Relaxed structures: Pm-3m HoTl(110) on Fm-3m CoSi2(110)

1 cell of HoTl(110) on 1 of CoSi2(110), with [001] along [1-10]; the film is strained by +0.6% and +0.6% in the plane and −0.5% along its normal. The learned potential PET-MAD placed the film on the substrate, for up to three pairs of terminations. DFT then relaxed up to 6 Å on each side of the interface, with the rest of the substrate held and the rest of the film rigid, and the same atoms of each slab alone.

The interface (7 Co, 5 Ho, 14 Si and 5 Tl atoms), relaxed in r2SCAN+rVV10:
31
Lattice="3.7533 0 0 0 5.3079 0 0 0 38.4" pbc="T T F"
Co 3.749 0.003 7.101
Si 1.874 1.279 7.17
Si 1.873 4.032 7.165
Si 0 1.322 8.944
Si 0 3.993 8.944
Co 1.876 2.656 8.97
Co 3.751 0.001 10.812
Si 1.876 1.327 10.844
Si 1.876 3.986 10.846
Si 0 1.327 12.695
Co 1.877 2.654 12.695
Si 0 3.981 12.695
Si 1.878 1.316 14.552
Si 1.878 3.985 14.556
Co 0.001 5.305 14.601
Co 1.879 2.647 16.421
Si 0.003 1.295 16.462
Si 0.003 4 16.46
Si 1.881 1.346 18.253
Si 1.88 3.943 18.253
Co 0.004 5.299 18.512
Ho 0.005 2.639 20.205
Tl 1.882 5.291 20.733
Tl 1.886 2.571 23.102
Ho 0.007 5.22 23.138
Ho 0.009 2.531 25.748
Tl 1.886 5.185 25.748
Tl 1.882 2.538 28.404
Ho 0.008 5.189 28.4
Ho 0.002 2.538 31.077
Tl 1.879 5.19 31.189

The strained slab of Pm-3m HoTl(110) alone (5 Ho and 5 Tl atoms), relaxed in r2SCAN+rVV10:
10
Lattice="3.7533 0 0 0 5.3079 0 0 0 24" pbc="T T F"
Ho 0.024 2.469 6.647
Tl 1.901 5.141 6.557
Tl 1.899 2.389 9.335
Ho 0.022 5.044 9.346
Ho 0.02 2.356 11.981
Tl 1.897 5.01 11.981
Tl 1.893 2.363 14.637
Ho 0.019 5.014 14.633
Ho 0.013 2.363 17.31
Tl 1.889 5.015 17.422
